Relaxed surfaces of La4RuN5 (Immm)

Miller indices refer to the conventional cell with roughly a = 3.8 Å, b = 3.7 Å, c = 23.6 Å. A slab's termination, or an adsorbate's site, needn't be the most stable one. Unless it was free, the lattice is the bulk crystal's, which may come from another functional.

A (001) slab (8 La, 10 N and 2 Ru atoms, net moment 1.7 μB), relaxed in r2SCAN+rVV10:
20
Lattice="5.2951 0 0 0.1299 5.2909 0 0 0 24.8641" pbc="T T F"
La 0 0 7.914
La 2.712 2.645 7.897
N 2.648 0 8.066
N 0.065 2.645 8.065
N 0 0 10.237
N 2.712 2.645 10.322
La 2.648 0 10.481
La 0.065 2.645 10.481
Ru 0 0 12.432
N 1.334 1.301 12.432
Ru 2.712 2.645 12.432
N 4.091 3.99 12.432
La 2.648 0 14.383
La 0.065 2.645 14.383
N 2.712 2.645 14.542
N 0 0 14.627
N 2.648 0 16.798
N 0.065 2.645 16.799
La 0 0 16.95
La 2.712 2.645 16.967
